Relaxed surfaces of MoRu4Ga3 (I4/mmm)

Miller indices refer to the conventional cell with roughly a = 4.3 Å, c = 12.1 Å. A slab's termination, or an adsorbate's site, needn't be the most stable one. Unless it was free, the lattice is the bulk crystal's, which may come from another functional.

A (001) slab (6 Ga, 2 Mo and 8 Ru atoms), relaxed in RPBE:
16
Lattice="4.3386 0 0 0 4.3386 0 0 0 26.7845" pbc="T T F"
Ga 0 0 7.478
Ru 2.169 0 8.839
Ru 0 2.169 8.839
Mo 2.169 2.169 10.207
Ga 0 0 10.432
Ru 2.169 0 11.907
Ru 0 2.169 11.907
Ga 0 0 13.412
Ga 2.169 2.169 13.372
Ru 2.169 0 14.878
Ru 0 2.169 14.878
Ga 2.169 2.169 16.352
Mo 0 0 16.577
Ru 2.169 0 17.945
Ru 0 2.169 17.945
Ga 2.169 2.169 19.307

A (001) slab with CO added as an adsorbate (1 C, 12 Ga, 4 Mo, 1 O and 16 Ru atoms), relaxed in RPBE with the first 22 atoms held:
34
Lattice="4.3386 4.3386 0 -4.3386 4.3386 0 0 0 26.7845" pbc="T T F"
Ga 0 0 6.228
Ga 0 4.339 6.228
Ru 0 2.169 7.589
Ru -2.169 4.339 7.589
Ru 2.169 4.339 7.589
Ru 0 6.508 7.589
Mo -2.169 2.169 8.957
Mo 2.169 2.169 8.957
Ga 0 0 9.182
Ga 0 4.339 9.182
Ru 0 2.169 10.657
Ru -2.169 4.339 10.657
Ru 2.169 4.339 10.657
Ru 0 6.508 10.657
Ga -2.169 2.169 12.122
Ga 2.169 2.169 12.122
Ga 0 0 12.162
Ga 0 4.339 12.162
Ru 0 2.169 13.628
Ru -2.169 4.339 13.628
Ru 2.169 4.339 13.628
Ru 0 6.508 13.628
Ga -2.112 6.503 15.132
Ga 2.112 6.503 15.132
Mo 0 0.002 15.298
Mo 0 4.343 15.251
Ru 0 2.165 16.601
Ru -2.102 4.34 16.67
Ru 2.102 4.34 16.67
Ru 0 6.674 16.991
Ga -1.992 2.101 18.067
Ga 1.992 2.101 18.067
C 0 7.417 18.72
O 0 7.854 19.812

A (001) slab with CO added as an adsorbate (1 C, 12 Ga, 4 Mo, 1 O and 16 Ru atoms), relaxed in RPBE with the first 22 atoms held:
34
Lattice="4.3386 4.3386 0 -4.3386 4.3386 0 0 0 26.7845" pbc="T T F"
Ga 0 0 6.228
Ga 0 4.339 6.228
Ru 0 2.169 7.589
Ru -2.169 4.339 7.589
Ru 2.169 4.339 7.589
Ru 0 6.508 7.589
Mo -2.169 2.169 8.957
Mo 2.169 2.169 8.957
Ga 0 0 9.182
Ga 0 4.339 9.182
Ru 0 2.169 10.657
Ru -2.169 4.339 10.657
Ru 2.169 4.339 10.657
Ru 0 6.508 10.657
Ga -2.169 2.169 12.122
Ga 2.169 2.169 12.122
Ga 0 0 12.162
Ga 0 4.339 12.162
Ru 0 2.169 13.628
Ru -2.169 4.339 13.628
Ru 2.169 4.339 13.628
Ru 0 6.508 13.628
Ga -2.204 2.204 15.137
Mo -0.007 4.345 15.195
Ga -2.119 6.457 15.152
Mo -0.022 0.022 15.319
Ru -0.021 2.246 16.623
Ru 2.093 4.36 16.623
Ru -2.296 4.308 16.849
Ru 0.031 6.635 16.849
Ga 2.105 2.233 18.022
Ga -1.913 1.913 18.175
C -3.618 3.618 18.339
O -3.887 3.887 19.473
